Relaxed surfaces of Si2Al15Ga16As31 (R3m)

Miller indices refer to the conventional cell with roughly a = 8.0 Å, c = 78.4 Å. A slab's termination, or an adsorbate's site, needn't be the most stable one. Unless it was free, the lattice is the bulk crystal's, which may come from another functional.

A (1 0 -1 16) slab (45 Al, 93 As, 48 Ga and 6 Si atoms), relaxed in r2SCAN with the first 64 atoms held:
192
Lattice="8.017 0 0 0 45.3504 0 0 0 24.0641" pbc="T T F"
Ga 0 0.003 11.033
Ga 4.009 0.005 11.027
As 2.003 4.248 11.038
As 6.014 4.248 11.038
Al 0 5.667 11.035
Al 4.009 5.665 11.039
As 2.004 9.917 11.039
As 6.013 9.917 11.039
Ga 0 11.344 11.027
Ga 4.009 11.341 11.03
As 2.014 15.594 11.037
As 6.003 15.594 11.037
Al 0 16.991 11.044
Al 4.009 17.046 10.978
As 1.987 21.246 11.035
As 6.03 21.246 11.035
As 2.056 26.954 11.048
As 5.961 26.954 11.048
Si 4.009 28.36 11.012
As 2.009 32.592 11.044
As 6.008 32.592 11.044
Ga 0 33.991 11.028
Ga 4.009 34.021 11.023
As 1.997 38.253 11.042
As 6.02 38.253 11.042
Al 0 39.68 11.037
As 2.006 43.929 11.042
As 6.011 43.929 11.042
Ga 4.009 22.626 11.104
Ga 0 22.67 11.121
Al 0 28.368 11.057
Al 4.009 39.669 11.053
As 4.009 1.411 13.045
Ga 2.003 2.835 13.036
Ga 6.014 2.835 13.036
As 0 7.086 13.038
As 4.009 7.084 13.043
Al 2.005 8.503 13.04
Al 6.012 8.503 13.04
As 0 12.749 13.047
As 4.009 12.752 13.044
Ga 2.003 14.177 13.03
Ga 6.014 14.177 13.03
As 0 18.424 13.038
As 4.009 18.415 13.031
Si 0 24.133 12.982
As 4.009 29.714 13
Al 1.976 31.163 13.033
Al 6.041 31.163 13.033
As 4.009 35.42 13.043
As 0 41.101 13.036
Al 2.004 42.514 13.041
Al 6.013 42.514 13.041
As 0 1.404 13.057
Al 2.01 19.834 13.054
Al 6.007 19.834 13.054
As 4.009 24.104 13.056
Ga 1.965 25.448 13.086
Ga 6.052 25.448 13.086
As 0 29.735 13.075
As 0 35.41 13.067
Ga 2.023 36.852 13.051
Ga 5.994 36.852 13.051
As 4.009 41.099 13.054
As 2.004 4.096 6.825
As 6.013 4.096 6.825
As 2.004 9.763 6.8
As 6.013 9.763 6.8
As 2.017 15.389 6.811
As 6 15.389 6.811
As 1.998 26.791 6.783
As 6.019 26.791 6.783
As 2.011 32.415 6.81
As 6.006 32.415 6.81
As 2.004 38.109 6.828
As 6.013 38.109 6.828
As 2.005 43.765 6.805
As 6.012 43.765 6.805
As 1.889 21.237 6.895
As 6.128 21.237 6.895
Ga 0 5.284 7.495
Ga 4.009 5.283 7.497
Al 0 10.945 7.474
Al 4.009 10.944 7.474
Ga 0 16.553 7.468
Ga 4.009 16.639 7.47
Al 4.009 22.324 7.546
Si 0 22.41 7.538
Ga 4.009 27.938 7.453
Ga 0 27.97 7.467
Al 0 33.583 7.484
Al 4.009 33.6 7.474
Ga 0 39.294 7.496
Ga 4.009 39.291 7.501
Al 0 44.944 7.477
Al 4.009 44.946 7.473
Si 4.009 18.47 8.948
Al 2.043 25.577 8.945
Al 5.974 25.577 8.945
As 0 1.442 9.031
As 4.009 1.444 9.026
Al 2.003 2.875 8.969
Al 6.014 2.875 8.969
As 0 7.125 9.05
Ga 2.005 8.566 8.953
Ga 6.012 8.566 8.953
As 0 12.783 9.037
As 4.009 12.782 9.036
Al 2.005 14.214 8.967
Al 6.012 14.214 8.967
As 0 18.435 9.022
Ga 2.036 19.786 9.03
Ga 5.981 19.786 9.03
Ga 1.994 31.225 8.975
Ga 6.023 31.225 8.975
As 0 35.449 9.037
As 4.009 35.458 9.023
Al 2.002 36.878 8.966
Al 6.015 36.878 8.966
Ga 2.006 42.571 8.961
Ga 6.011 42.571 8.961
As 4.009 7.124 9.053
As 4.009 24.144 9.098
As 0 24.167 9.059
As 0 29.796 9.052
As 4.009 29.77 9.073
As 0 41.135 9.053
As 4.009 41.127 9.065
As 2.004 4.285 15.038
As 6.013 4.285 15.038
As 2.005 9.951 15.031
As 6.012 9.951 15.031
As 2.005 15.626 15.038
As 6.012 15.626 15.038
As 1.993 21.298 15.037
As 6.024 21.298 15.037
As 2.026 26.955 15.041
As 5.991 26.955 15.041
As 1.962 32.626 15.04
As 6.055 32.626 15.04
Si 0 34.004 15.004
As 2.004 38.308 15.049
As 6.013 38.308 15.049
As 2.005 43.963 15.032
As 6.012 43.963 15.032
Al 0 0.043 15.14
Al 4.009 0.048 15.128
Ga 0 5.721 15.106
Ga 4.009 5.719 15.11
Al 0 11.383 15.127
Al 4.009 11.385 15.124
Ga 0 17.054 15.109
Ga 4.009 17.059 15.105
Al 4.009 22.703 15.134
Al 0 22.765 15.068
Al 4.009 34.05 15.115
Ga 0 39.747 15.111
Ga 4.009 39.744 15.126
Ga 0 28.323 15.178
Ga 4.009 28.391 15.256
Al 2.036 36.415 16.527
Al 5.981 36.415 16.527
Al 2.004 2.441 16.591
Al 6.013 2.441 16.591
Ga 2.005 8.114 16.599
Ga 6.012 8.114 16.599
Al 2.004 13.779 16.589
Al 6.013 13.779 16.589
Ga 2.004 19.455 16.603
Ga 6.013 19.455 16.603
Al 1.995 25.101 16.606
Al 6.022 25.101 16.606
Ga 2.006 42.134 16.607
Ga 6.011 42.134 16.607
Ga 2.019 30.73 16.667
Ga 5.998 30.73 16.667
As 0 35.168 17.064
As 0 1.271 17.266
As 4.009 1.269 17.258
As 0 6.919 17.268
As 4.009 6.919 17.271
As 0 12.61 17.258
As 4.009 12.61 17.257
As 0 18.262 17.27
As 4.009 18.264 17.27
As 0 23.932 17.272
As 4.009 23.948 17.263
As 0 29.598 17.29
Si 4.009 29.658 17.318
As 4.009 35.258 17.268
As 0 40.937 17.274
As 4.009 40.939 17.288

A (11-20) slab (45 Al, 93 As, 48 Ga and 6 Si atoms), relaxed in r2SCAN:
192
Lattice="13.8859 0 0 4.6286 26.1824 0 0 0 26.0444" pbc="T T F"
As 3.374 2.549 6.765
As 5.706 5.791 6.779
As 7.973 9.068 6.762
As 10.298 12.353 6.769
As 12.624 15.603 6.774
As 14.952 18.872 6.754
As 17.282 22.165 6.759
As 5.583 25.517 7.004
Ga 5.456 3.52 7.441
Ga 10.015 10.084 7.41
Ga 14.676 16.603 7.412
Al 3.095 0.333 7.541
Al 7.767 6.801 7.494
Al 12.346 13.338 7.478
Al 16.977 19.895 7.496
Ga 5.4 23.163 7.496
As 2.227 5.749 8.745
As 4.556 8.996 8.749
As 6.86 12.312 8.745
As 9.181 15.565 8.743
As 11.485 18.86 8.733
As 13.822 2.418 8.819
As 16.25 25.49 8.834
As 7.086 2.47 8.949
Ga 9.521 3.115 8.943
Ga 2.255 3.315 8.917
Al 4.556 6.537 8.892
As 11.611 8.971 8.948
Ga 6.852 9.867 8.9
Al 9.17 13.109 8.902
Ga 11.475 16.415 8.895
Al 13.806 19.587 8.887
As 7.009 22.034 8.942
Ga 16.235 23.03 8.904
As 9.314 5.622 8.975
As 13.949 12.212 8.972
As 16.255 15.494 8.956
As 4.693 18.759 8.977
As 9.311 25.301 8.969
Si 13.851 0.072 9.061
Si 14.078 22.027 9.085
Al 6.768 0.192 9.491
Al 11.407 6.64 9.474
Ga 13.761 9.865 9.495
Al 16.1 13.156 9.492
Ga 4.52 16.405 9.496
Al 6.845 19.704 9.509
Ga 9.139 22.952 9.509
Ga 12.881 3.108 10.947
As 5.82 5.687 10.947
Al 1.347 6.367 10.889
As 8.105 8.945 10.936
Ga 3.697 9.621 10.89
As 10.435 12.242 10.941
Al 5.997 12.913 10.893
As 12.743 15.507 10.934
Ga 8.333 16.187 10.891
Al 10.631 19.466 10.888
As 17.405 22.065 10.946
Ga 12.88 22.837 10.916
As 3.507 2.442 10.95
Ga 5.818 3.244 11.012
As 12.876 5.6 11.035
Al 8.134 6.49 11.033
As 15.072 18.778 10.954
As 5.825 25.344 10.969
Al 15.26 26.115 10.973
Al 3.52 0.02 11.052
As 10.536 2.374 11.055
As 15.21 8.853 11.074
Ga 10.392 9.796 11.07
As 3.644 12.119 11.061
Al 12.736 13.06 11.069
As 5.966 15.404 11.081
Ga 15.041 16.33 11.087
As 8.279 18.678 11.077
Al 3.487 19.612 11.074
As 10.592 21.962 11.084
Ga 5.831 22.86 11.136
As 12.844 25.33 11.106
As 7.02 2.374 13.022
As 13.987 2.406 13.022
Ga 2.42 3.221 13.022
Ga 9.361 3.214 13.022
As 2.392 5.671 13.022
As 9.326 5.662 13.022
Al 4.727 6.443 13.022
Al 11.669 6.431 13.022
As 4.723 8.906 13.022
As 11.631 8.906 13.022
Ga 7.049 9.731 13.022
Ga 13.953 9.723 13.022
As 7.024 12.201 13.022
As 13.968 12.194 13.022
Al 2.427 12.968 13.022
Al 9.348 12.995 13.022
As 16.285 15.433 13.022
As 9.353 15.459 13.022
Ga 4.71 16.288 13.022
Ga 11.676 16.277 13.022
As 11.655 18.748 13.022
As 4.727 18.755 13.022
Al 7.064 19.613 13.022
Al 13.967 19.559 13.022
As 13.96 22.038 13.022
Si 7.055 22.062 13.022
Ga 9.308 22.808 13.022
Ga 16.299 22.81 13.022
As 9.422 25.325 13.022
As 16.288 25.268 13.022
Al 4.691 26.144 13.022
Si 11.677 26.175 13.022
Ga 5.831 22.86 14.908
As 12.844 25.33 14.938
Al 3.52 0.02 14.992
As 10.536 2.374 14.99
Ga 5.818 3.244 15.032
As 12.876 5.6 15.009
Al 8.134 6.49 15.011
As 15.21 8.853 14.97
Ga 10.392 9.796 14.974
As 3.644 12.119 14.984
Al 12.736 13.06 14.976
As 5.966 15.404 14.963
Ga 15.041 16.33 14.957
As 8.279 18.678 14.968
Al 3.487 19.612 14.971
As 10.592 21.962 14.96
As 3.507 2.442 15.094
Ga 12.881 3.108 15.098
As 5.82 5.687 15.097
As 8.105 8.945 15.108
As 10.435 12.242 15.103
As 12.743 15.507 15.11
As 15.072 18.778 15.091
As 17.405 22.065 15.099
Ga 12.88 22.837 15.129
As 5.825 25.344 15.076
Al 15.26 26.115 15.072
Al 1.347 6.367 15.156
Ga 3.697 9.621 15.154
Al 5.997 12.913 15.151
Ga 8.333 16.187 15.154
Al 10.631 19.466 15.156
Ga 13.761 9.865 16.549
Ga 4.52 16.405 16.548
Al 6.845 19.704 16.535
Ga 9.139 22.952 16.535
Al 6.768 0.192 16.553
Al 11.407 6.64 16.57
Al 16.1 13.156 16.553
Si 13.851 0.072 16.983
Si 14.078 22.027 16.96
As 7.086 2.47 17.095
Ga 9.521 3.115 17.101
Ga 2.255 3.315 17.127
As 9.314 5.622 17.07
As 11.611 8.971 17.096
Ga 6.852 9.867 17.144
As 13.949 12.212 17.073
Al 9.17 13.109 17.142
As 16.255 15.494 17.088
Ga 11.475 16.415 17.149
As 4.693 18.759 17.067
As 7.009 22.034 17.102
Ga 16.235 23.03 17.14
As 9.311 25.301 17.076
As 13.822 2.418 17.226
Al 4.556 6.537 17.152
Al 13.806 19.587 17.157
As 16.25 25.49 17.211
As 2.227 5.749 17.3
As 4.556 8.996 17.296
As 6.86 12.312 17.299
As 9.181 15.565 17.302
As 11.485 18.86 17.311
Al 3.095 0.333 18.504
Al 16.977 19.895 18.549
Ga 5.4 23.163 18.548
Ga 5.456 3.52 18.603
Al 7.767 6.801 18.55
Ga 10.015 10.084 18.634
Al 12.346 13.338 18.567
Ga 14.676 16.603 18.633
As 5.583 25.517 19.04
As 3.374 2.549 19.28
As 5.706 5.791 19.266
As 7.973 9.068 19.282
As 10.298 12.353 19.276
As 12.624 15.603 19.27
As 14.952 18.872 19.291
As 17.282 22.165 19.286

A (1 0 -1 16) slab (45 Al, 93 As, 48 Ga and 6 Si atoms), relaxed in r2SCAN with the first 64 atoms held:
192
Lattice="8.017 0 0 0 45.3504 0 0 0 24.1042" pbc="T T F"
As 0 1.415 11.04
As 4.009 1.417 11.035
Al 2.004 2.834 11.037
Al 6.013 2.834 11.037
As 0 7.083 11.04
As 4.009 7.08 11.044
Ga 2.005 8.508 11.027
Ga 6.012 8.508 11.027
As 0 12.746 11.028
As 4.009 12.755 11.034
Si 4.009 18.464 10.978
As 0 24.045 10.997
Al 2.032 25.494 11.029
Al 5.985 25.494 11.029
As 0 29.751 11.04
Ga 1.986 31.183 11.047
Ga 6.031 31.183 11.047
As 4.009 35.432 11.032
Al 2.004 36.845 11.037
Al 6.013 36.845 11.037
As 0 41.093 11.041
Ga 2.006 42.517 11.033
Ga 6.011 42.517 11.033
Al 1.998 14.165 11.051
Al 6.019 14.165 11.051
As 0 18.435 11.053
Ga 2.044 19.78 11.082
Ga 5.973 19.78 11.082
As 4.009 24.066 11.072
As 4.009 29.741 11.063
As 0 35.43 11.051
As 4.009 41.086 11.054
Ga 0 0.003 13.038
Ga 4.009 0.005 13.032
As 2.003 4.248 13.043
As 6.014 4.248 13.043
Al 0 5.667 13.04
Al 4.009 5.665 13.044
As 2.004 9.917 13.044
As 6.013 9.917 13.044
Ga 0 11.344 13.032
Ga 4.009 11.341 13.035
As 2.014 15.594 13.041
As 6.003 15.594 13.041
Al 0 16.991 13.049
Al 4.009 17.046 12.983
As 1.987 21.246 13.04
As 6.03 21.246 13.04
Si 4.009 28.36 13.017
As 2.009 32.592 13.048
As 6.008 32.592 13.048
Ga 0 33.991 13.033
Ga 4.009 34.021 13.028
As 1.997 38.253 13.047
As 6.02 38.253 13.047
Al 0 39.68 13.042
As 2.006 43.929 13.047
As 6.011 43.929 13.047
Ga 4.009 22.626 13.109
Ga 0 22.67 13.126
As 2.056 26.954 13.053
As 5.961 26.954 13.053
Al 0 28.368 13.062
Al 4.009 39.669 13.058
As 0 1.258 6.826
As 4.009 1.261 6.822
As 0 6.923 6.799
As 4.009 6.915 6.796
As 4.009 12.584 6.784
As 0 18.278 6.815
As 4.009 18.381 6.8
As 4.009 23.936 6.797
As 0 29.611 6.792
As 4.009 29.61 6.826
As 0 35.261 6.832
As 4.009 35.27 6.821
As 0 40.938 6.798
As 4.009 40.936 6.803
As 0 23.871 6.932
Si 0 12.834 6.98
Ga 2.075 13.827 7.435
Ga 5.942 13.827 7.435
Ga 2.004 2.446 7.493
Ga 6.013 2.446 7.493
Al 2.008 8.094 7.473
Al 6.009 8.094 7.473
Al 1.975 19.476 7.475
Al 6.042 19.476 7.475
Ga 2.034 25.117 7.5
Ga 5.983 25.117 7.5
Al 1.999 30.783 7.478
Al 6.018 30.783 7.478
Ga 2.004 36.454 7.496
Ga 6.013 36.454 7.496
Al 2.004 42.115 7.471
Al 6.013 42.115 7.471
Ga 0 28.404 8.944
Al 0 0.037 8.973
Al 4.009 0.039 8.968
As 2.004 4.289 9.049
As 6.013 4.289 9.049
Ga 0 5.727 8.956
Ga 4.009 5.725 8.958
As 2.009 9.946 9.021
As 6.008 9.946 9.021
Al 0 11.37 8.956
Al 4.009 11.387 8.959
As 2.031 15.639 9.048
As 5.986 15.639 9.048
Ga 0 17.037 8.982
Ga 4.009 17.134 8.986
Si 0 22.705 9.006
Al 4.009 22.743 8.984
As 1.998 26.963 9.045
As 6.019 26.963 9.045
Ga 4.009 28.368 8.952
As 2.009 32.621 9.043
As 6.008 32.621 9.043
Al 0 34.052 8.987
Al 4.009 34.055 8.969
As 2.004 38.3 9.049
As 6.013 38.3 9.049
Ga 0 39.739 8.954
Ga 4.009 39.739 8.96
As 2.005 43.959 9.031
As 6.012 43.959 9.031
As 1.953 21.335 9.07
As 6.064 21.335 9.07
As 0 1.45 15.042
As 4.009 1.451 15.038
As 0 7.118 15.03
As 4.009 7.118 15.031
As 0 12.786 15.039
As 4.009 12.792 15.036
As 0 18.455 15.033
As 4.009 18.459 15.025
Si 0 24.182 14.99
As 4.009 29.747 14.963
As 4.009 35.465 15.024
As 0 41.126 15.034
As 4.009 41.124 15.041
Ga 2.004 2.883 15.113
Ga 6.013 2.883 15.113
Al 2.004 8.548 15.127
Al 6.013 8.548 15.127
Ga 2.002 14.222 15.103
Ga 6.015 14.222 15.103
Al 2.006 19.88 15.144
Al 6.011 19.88 15.144
As 4.009 24.131 15.079
As 0 29.787 15.052
Al 1.987 31.223 15.097
Al 6.03 31.223 15.097
As 0 35.387 15.051
Ga 1.992 36.876 15.125
Ga 6.025 36.876 15.125
Al 2.005 42.558 15.131
Al 6.012 42.558 15.131
Ga 1.974 25.487 15.17
Ga 6.043 25.487 15.17
Ga 0 5.281 16.601
Ga 4.009 5.28 16.602
Al 0 10.939 16.588
Al 4.009 10.943 16.587
Ga 0 16.614 16.604
Ga 4.009 16.625 16.592
Al 4.009 22.244 16.621
Al 0 22.342 16.569
Ga 0 27.926 16.629
Ga 4.009 27.904 16.604
Al 4.009 33.605 16.552
Ga 0 39.282 16.603
Ga 4.009 39.273 16.601
Al 0 44.953 16.593
Al 4.009 44.954 16.591
Si 0 33.817 16.828
As 1.948 32.497 17.215
As 6.069 32.497 17.215
As 2.004 4.088 17.273
As 6.013 4.088 17.273
As 2.006 9.773 17.259
As 6.011 9.773 17.259
As 2.008 15.428 17.265
As 6.009 15.428 17.265
As 1.981 21.119 17.265
As 6.036 21.119 17.265
As 2.013 26.786 17.308
As 6.004 26.786 17.308
As 2.001 38.086 17.278
As 6.016 38.086 17.278
As 2.005 43.785 17.261
As 6.012 43.785 17.261

A (0001) slab (15 Al, 31 As, 16 Ga and 2 Si atoms), relaxed in r2SCAN with the first 32 atoms held:
64
Lattice="8.017 0 0 -4.0085 6.9429 0 0 0 37.6392" pbc="T T F"
As 2.012 1.162 13.548
As 6.005 1.162 13.548
As 4.009 4.62 13.548
As 0 4.629 13.564
Al 0 0 14.356
Al 4.009 0 14.376
Al -2.004 3.472 14.376
Al 2.004 3.472 14.376
As 0 0 16.811
As 4.009 0.002 16.825
As 2.006 3.471 16.825
As 6.011 3.471 16.825
Ga 0 2.312 17.654
Ga 4.009 2.314 17.661
Ga -2.006 5.787 17.654
Ga 2.006 5.787 17.654
As 0 2.313 20.101
As 4.009 2.314 20.107
As -2.005 5.786 20.101
As 2.005 5.786 20.101
Al 2.004 1.157 20.923
Al 6.013 1.157 20.923
Al 0 4.629 20.918
Al 4.009 4.629 20.923
As 2.005 1.157 23.373
As 6.012 1.157 23.373
As 0 4.629 23.369
As 4.009 4.628 23.373
Ga 0 0 24.203
Ga -2.003 3.472 24.207
Ga 2.003 3.472 24.207
Ga 0 6.942 24.207
As 4.009 0.097 6.872
As 2.088 3.423 6.872
As 5.929 3.423 6.872
As 0 0 7.596
Si 4.009 2.314 7.809
Al 0 2.441 7.773
Al -1.894 5.722 7.773
Al 1.894 5.722 7.773
As 4.009 2.314 10.229
As 0 2.303 10.283
As -2.014 5.791 10.283
As 2.014 5.791 10.283
Ga 2.009 1.16 11.083
Ga 6.008 1.16 11.083
Ga 0 4.629 11.095
Ga 4.009 4.624 11.083
As 0 0 26.67
As 4.009 0.01 26.658
As 2.013 3.466 26.658
As 6.004 3.466 26.658
Al 0 2.331 27.476
Al 4.009 2.314 27.534
Al -1.99 5.778 27.476
Al 1.99 5.778 27.476
As 0 2.465 29.966
As -1.874 5.71 29.966
As 1.874 5.71 29.966
Si 4.009 2.314 30.06
Ga 1.97 1.137 30.166
Ga 6.047 1.137 30.166
Ga 4.009 4.669 30.166
Ga 0 4.629 31.603

A (11-23) slab (45 Al, 93 As, 48 Ga and 6 Si atoms), relaxed in r2SCAN with the first 72 atoms held:
192
Lattice="13.8859 0 0 -2.3143 26.4874 0 0 0 25.5343" pbc="T T F"
Ga -0.002 7.889 10.612
Ga 6.943 7.896 10.613
Ga -1.134 21.063 10.562
Ga 5.809 21.051 10.64
As 5.756 23.568 10.932
As -0.001 10.308 10.983
As 6.943 10.313 10.983
As -1.187 23.552 11.036
Al 2.314 11.115 11.106
Al 9.258 11.12 11.107
Al 1.173 24.357 11.134
Al 8.116 24.365 11.079
As 3.469 0.295 11.473
As 10.412 0.294 11.482
As 2.314 13.537 11.477
As 9.257 13.542 11.478
Ga 5.775 1.103 11.62
Ga 12.718 1.108 11.583
Ga 4.627 14.366 11.604
Ga 11.572 14.362 11.603
As 5.79 3.527 11.964
As 12.733 3.525 11.979
As 4.64 16.784 11.974
As 11.572 16.783 11.974
Al 1.157 4.345 12.097
Al 8.1 4.345 12.097
Al 0.007 17.575 12.095
Al 6.943 17.659 12.108
As 1.156 6.766 12.469
As 8.099 6.766 12.467
As -0.02 20.01 12.468
Si 6.943 20.086 12.48
Ga 3.472 7.585 12.595
Ga 10.415 7.586 12.592
Ga 2.314 20.742 12.58
Ga 9.212 20.754 12.582
As 3.472 10.004 12.965
As 10.415 10.004 12.963
As 2.314 23.208 12.958
As 9.318 23.257 12.965
Al 5.785 10.816 13.089
Al 12.728 10.816 13.087
Al 4.596 24.057 13.088
Si 11.572 24.088 13.092
As -1.157 13.238 13.459
As 5.786 13.238 13.458
As 4.634 26.479 13.458
As 11.572 26.454 13.455
Ga 2.336 0.802 13.582
Ga 9.257 0.823 13.586
Ga 1.158 14.063 13.584
Ga 8.101 14.063 13.586
As 8.095 16.482 13.946
As 2.306 3.223 13.953
As 9.257 3.239 13.956
As 1.152 16.479 13.965
Al 4.629 4.022 14.075
Al 11.571 4.042 14.078
Al 3.468 17.273 14.071
Al 10.411 17.271 14.082
As 4.629 6.448 14.447
As 11.573 6.462 14.449
As 10.424 19.71 14.432
As 3.481 19.704 14.466
Ga 5.809 20.456 14.524
Ga 0 7.289 14.576
Ga 6.941 7.282 14.575
Ga -1.134 20.444 14.602
As 0 9.707 14.946
As 6.942 9.701 14.945
As -1.187 22.962 14.895
As 5.756 22.946 14.998
As 0.003 10.705 6.924
As 6.95 10.733 6.911
As 5.558 24.24 6.972
As 3.266 0.8 7.293
As 10.297 1.032 7.303
As 2.18 14.278 7.32
As 9.138 14.284 7.308
As -0.93 23.223 7.256
Al 1.907 11.889 7.647
Al 8.867 11.894 7.633
Al 0.851 24.868 7.707
Al 7.623 25.159 7.664
As 5.599 4.102 7.798
As 12.596 4.201 7.806
As 4.487 17.439 7.798
As 11.358 17.518 7.757
Ga 5.401 1.686 8.073
Ga 12.426 1.813 8.113
Ga 4.313 15.058 8.123
Ga 11.264 15.107 8.104
As 0.934 7.496 8.313
As 7.846 7.453 8.312
As 6.661 20.675 8.275
Si -0.116 21.083 8.346
Al -0.445 18.539 8.423
Al 7.698 5.022 8.602
Al 0.802 5.079 8.618
Al 6.59 18.277 8.631
As 9.224 23.78 8.923
Ga 9.999 8.202 9.043
As 3.515 10.605 8.982
As 10.45 10.59 8.982
Al 5.899 11.337 8.984
Al 12.833 11.343 8.988
Ga 8.79 21.357 9.045
Al 11.605 24.42 9.038
Si 4.788 24.659 9.046
Ga 3.079 8.227 9.055
Ga 2.075 21.479 9.074
As 2.532 23.857 9.087
As 0.016 0.428 9.447
As 6.957 0.513 9.537
Ga 2.307 1.319 9.527
Ga 9.296 1.373 9.533
As -1.139 13.796 9.495
As 5.808 13.765 9.506
Ga 8.121 14.622 9.539
Ga 1.16 14.695 9.533
As 1.086 17.201 9.895
As 2.311 3.763 9.976
As 9.259 3.796 9.987
Al 4.637 4.574 10.024
Al 11.598 4.592 10.023
As 8.117 17.03 10.013
Al 3.482 17.812 10.014
Al 10.435 17.849 10.028
As 4.627 7.016 10.473
As 11.566 7.022 10.475
As 3.505 20.233 10.489
As 10.42 20.277 10.472
Al 1.208 23.706 15.098
Al 2.353 10.45 15.162
Al 9.319 10.411 15.166
Al 8.136 23.666 15.182
As 2.348 12.922 15.427
As 9.287 12.879 15.418
As 1.196 26.145 15.426
As 8.111 26.125 15.407
Ga 12.72 0.472 15.648
Ga 4.659 13.748 15.627
Ga 11.601 13.714 15.631
Ga 5.882 0.312 15.695
As 12.739 2.915 15.924
As 4.661 16.208 15.935
As 11.599 16.162 15.94
As 5.8 2.837 15.951
Al 8.137 3.648 16.12
Al 1.175 3.787 16.097
Al 0.05 16.989 16.137
Al 6.966 17.038 16.139
As 8.287 6.154 16.348
Si 0.136 19.443 16.35
As 1.106 6.216 16.483
Ga 3.411 7.088 16.529
As 6.937 19.524 16.512
Ga 9.265 20.365 16.531
Ga 2.325 20.353 16.634
Al 11.192 23.802 16.636
Ga 10.765 7.1 16.728
Al 5.422 10.529 16.656
Al 12.421 10.574 16.681
Si 4.557 23.207 17.009
Ga 1.978 0.489 17.106
Ga 7.77 13.721 17.099
Ga 0.897 13.819 17.149
As 2.244 22.759 17.087
Ga 8.908 0.339 17.164
As 3.345 9.451 17.177
As 10.345 9.471 17.197
As 9.148 22.72 17.201
Al 4.214 3.661 17.592
Al 11.161 3.687 17.623
As 5.65 12.716 17.648
Al 10 16.919 17.592
Al 3.204 17.154 17.627
Ga 6.428 6.061 17.722
As 12.651 12.775 17.664
As 4.568 25.587 17.706
As 11.437 25.967 17.659
Ga -1.643 19.4 17.802
Ga 5.186 20.76 17.772
As 9.063 2.569 18.121
As 2.103 2.673 18.121
As 7.909 15.898 18.13
As 1.102 16.015 18.149
As 4.345 5.868 18.643
As 10.109 19.127 18.629
As 3.39 19.366 18.641
As 11.434 5.81 18.677
Ga 0.13 5.828 18.898
